Relaxed structures from a DFT study of tmeda adsorbed on Ni(111)

They can include metastable forms and reference structures, such as a clean host or a free molecule. Learned potentials proposed many of the starting structures, and made any amorphous part.

A slab (C6H16N2Ni64, net moment 39.3 μB), relaxed in rev-vdW-DF2 with the first 32 atoms held:
88
Lattice="9.8909 0 0 -4.9455 8.5658 0 0 0 22.5" pbc="T T F"
Ni 0 0 6
Ni 2.473 0 6
Ni 4.946 0 6
Ni 7.418 0 6
Ni -1.236 2.141 6
Ni 1.236 2.141 6
Ni 3.709 2.141 6
Ni 6.182 2.141 6
Ni -2.473 4.283 6
Ni 0 4.283 6
Ni 2.473 4.283 6
Ni 4.946 4.283 6
Ni -3.709 6.424 6
Ni -1.236 6.424 6
Ni 1.236 6.424 6
Ni 3.709 6.424 6
Ni 0 1.428 8.019
Ni 2.473 1.428 8.019
Ni 4.946 1.428 8.019
Ni 7.418 1.428 8.019
Ni -1.236 3.569 8.019
Ni 1.236 3.569 8.019
Ni 3.709 3.569 8.019
Ni 6.182 3.569 8.019
Ni -2.473 5.71 8.019
Ni 0 5.71 8.019
Ni 2.473 5.71 8.019
Ni 4.946 5.71 8.019
Ni -3.709 7.852 8.019
Ni -1.236 7.852 8.019
Ni 1.236 7.852 8.019
Ni 3.709 7.852 8.019
Ni 3.724 0.705 10.045
Ni 8.654 0.713 10.023
Ni 2.464 2.843 10.048
Ni 7.43 2.849 10.024
Ni 4.954 2.856 10.015
Ni -1.227 4.988 10.015
Ni 1.238 4.998 10.013
Ni 3.717 4.994 10.022
Ni 6.192 4.992 10.027
Ni -2.472 7.134 10.011
Ni 2.48 7.138 10.024
Ni 4.953 7.137 10.026
Ni 1.24 0.729 10.051
Ni 6.167 0.702 10.072
Ni 0.027 2.837 10.068
Ni 0.003 7.158 10.059
Ni 8.655 2.135 12.023
Ni 3.74 2.166 11.977
Ni 6.201 2.159 12.014
Ni -2.463 4.278 12.032
Ni 0.002 4.287 12.001
Ni 2.485 4.304 11.992
Ni 4.957 4.292 12.026
Ni -1.244 6.401 11.993
Ni 1.253 6.424 12
Ni 3.717 6.424 12.035
Ni 6.182 6.414 12.025
Ni -2.48 8.536 11.976
Ni 2.485 8.56 12.024
Ni 4.937 8.553 12.011
Ni 4.934 0.015 12.261
Ni 1.269 2.122 12.26
H 3.585 2.378 14.123
H -2.312 8.318 14.132
N 4.693 0.007 14.416
N 1.526 2.127 14.418
H 1.997 4.197 14.456
H -0.721 6.503 14.459
H 1.023 6.888 14.546
H 0.253 3.813 14.551
H 0.657 0.202 14.716
H 5.563 1.933 14.707
C 3.289 0.325 14.822
H 6.681 0.561 14.819
H -0.459 1.575 14.831
C 2.932 1.81 14.819
C 1.255 3.506 14.886
C 0.022 7.194 14.885
C 5.669 0.905 15.076
C 0.553 1.231 15.084
H 3.103 2.227 15.833
H -1.821 8.478 15.839
H 1.309 3.55 15.994
H -0.027 7.153 15.993
H 5.538 0.879 16.177
H 0.689 1.258 16.184

A slab (C6H16N2Ni64, net moment 39.3 μB), relaxed in rev-vdW-DF2 with the first 32 atoms held:
88
Lattice="9.8909 0 0 -4.9455 8.5658 0 0 0 22.5" pbc="T T F"
Ni 0 0 6
Ni 2.473 0 6
Ni 4.946 0 6
Ni 7.418 0 6
Ni -1.236 2.141 6
Ni 1.236 2.141 6
Ni 3.709 2.141 6
Ni 6.182 2.141 6
Ni -2.473 4.283 6
Ni 0 4.283 6
Ni 2.473 4.283 6
Ni 4.946 4.283 6
Ni -3.709 6.424 6
Ni -1.236 6.424 6
Ni 1.236 6.424 6
Ni 3.709 6.424 6
Ni 0 1.428 8.019
Ni 2.473 1.428 8.019
Ni 4.946 1.428 8.019
Ni 7.418 1.428 8.019
Ni -1.236 3.569 8.019
Ni 1.236 3.569 8.019
Ni 3.709 3.569 8.019
Ni 6.182 3.569 8.019
Ni -2.473 5.71 8.019
Ni 0 5.71 8.019
Ni 2.473 5.71 8.019
Ni 4.946 5.71 8.019
Ni -3.709 7.852 8.019
Ni -1.236 7.852 8.019
Ni 1.236 7.852 8.019
Ni 3.709 7.852 8.019
Ni 1.24 0.708 10.027
Ni 3.713 0.711 10.02
Ni 6.188 0.709 10.024
Ni 8.659 0.711 10.028
Ni 0.002 2.855 10.024
Ni 2.475 2.852 10.027
Ni 4.953 2.854 10.028
Ni 7.426 2.857 10.026
Ni 1.24 4.995 10.02
Ni 3.716 4.995 10.031
Ni 6.188 4.994 10.027
Ni 2.474 7.136 10.024
Ni 4.953 7.136 10.026
Ni -1.234 5.012 10.07
Ni -2.449 7.124 10.069
Ni -0.013 7.123 10.063
Ni 2.466 0.013 12.009
Ni 4.955 0.01 12
Ni -1.226 2.13 12.02
Ni 1.24 2.138 12.032
Ni 3.707 2.142 12.017
Ni 6.183 2.13 12.027
Ni 0.02 4.266 12.008
Ni 2.476 4.277 12.021
Ni 4.938 4.278 12.034
Ni 7.414 4.269 12.026
Ni 1.259 6.42 12.008
Ni 3.711 6.428 12.026
Ni 6.168 6.43 12.01
Ni -4.944 8.564 12.033
Ni 2.48 8.562 12.028
Ni -1.23 6.425 12.294
H 7.348 4.13 13.89
H 4.782 4.252 14.216
H -0.272 8.42 14.417
H 6.138 2.042 14.543
N -1.169 6.499 14.475
H 0.16 4.835 14.611
H 0.936 6.431 14.6
H -2.055 8.429 14.554
H -3.242 6.404 14.678
C -1.136 7.923 14.885
C -2.485 4.399 15.005
C 0.071 5.865 14.979
C -2.369 5.907 15.132
C 4.99 4.39 15.319
H -1.579 3.892 15.369
H 4.931 5.465 15.531
C 6.279 2.384 15.601
N 6.274 3.835 15.695
H 4.188 3.875 15.866
H 7.239 1.983 15.958
H -1.05 7.998 15.989
H 0.084 5.875 16.088
H 5.463 1.968 16.21
H -2.342 6.165 16.211

A slab (C6H16N2Ni64, net moment 39.3 μB), relaxed in rev-vdW-DF2 with the first 32 atoms held:
88
Lattice="9.8909 0 0 -4.9455 8.5658 0 0 0 22.5" pbc="T T F"
Ni 0 0 6
Ni 2.473 0 6
Ni 4.946 0 6
Ni 7.418 0 6
Ni -1.236 2.141 6
Ni 1.236 2.141 6
Ni 3.709 2.141 6
Ni 6.182 2.141 6
Ni -2.473 4.283 6
Ni 0 4.283 6
Ni 2.473 4.283 6
Ni 4.946 4.283 6
Ni -3.709 6.424 6
Ni -1.236 6.424 6
Ni 1.236 6.424 6
Ni 3.709 6.424 6
Ni 0 1.428 8.019
Ni 2.473 1.428 8.019
Ni 4.946 1.428 8.019
Ni 7.418 1.428 8.019
Ni -1.236 3.569 8.019
Ni 1.236 3.569 8.019
Ni 3.709 3.569 8.019
Ni 6.182 3.569 8.019
Ni -2.473 5.71 8.019
Ni 0 5.71 8.019
Ni 2.473 5.71 8.019
Ni 4.946 5.71 8.019
Ni -3.709 7.852 8.019
Ni -1.236 7.852 8.019
Ni 1.236 7.852 8.019
Ni 3.709 7.852 8.019
Ni 3.716 0.713 10.021
Ni 6.2 0.707 10.022
Ni 2.466 2.846 10.029
Ni 4.948 2.848 10.014
Ni 7.44 2.835 10.048
Ni -1.23 4.994 10.007
Ni 1.243 4.994 10.023
Ni 3.708 4.996 10.015
Ni 6.178 4.989 9.999
Ni -2.468 7.138 10.007
Ni 0.01 7.139 10.022
Ni 2.481 7.148 10.023
Ni 4.943 7.16 10.049
Ni 1.222 0.702 10.065
Ni -0.013 2.842 10.065
Ni 8.688 0.728 10.168
Ni 1.237 2.137 12.027
Ni 3.703 2.139 12.026
Ni 6.157 2.127 11.988
Ni -2.48 4.308 11.965
Ni 0.011 4.302 11.998
Ni 2.472 4.273 12.028
Ni 4.937 4.277 11.995
Ni -1.221 6.424 11.998
Ni 1.238 6.423 12.029
Ni 3.693 6.403 11.996
Ni 6.197 6.394 11.965
Ni -2.445 8.564 11.991
Ni 0.004 8.559 12.028
Ni 2.457 8.552 12.044
Ni -1.261 2.193 12.312
Ni 4.971 8.505 12.315
H 6.736 3.959 14.268
H -3.01 6.743 14.262
H 6.258 2.243 14.421
H -2.531 8.46 14.413
N 8.355 2.598 14.469
H -0.928 4.616 14.519
H 4.655 6.089 14.523
N -4.628 8.106 14.467
H 7.88 0.598 14.742
H 0.794 1.542 14.737
H 0.401 3.468 14.735
H 3.327 7.237 14.738
C 6.966 3.01 14.776
C -3.239 7.694 14.77
C -0.648 3.663 14.991
C 4.375 7.043 14.993
C 0.109 0.814 15.196
C 8.567 1.326 15.198
H 6.845 3.14 15.872
H -3.114 7.564 15.866
H -0.759 3.748 16.092
H 4.488 6.961 16.094
H 0.44 0.663 16.245
H 8.24 1.478 16.248
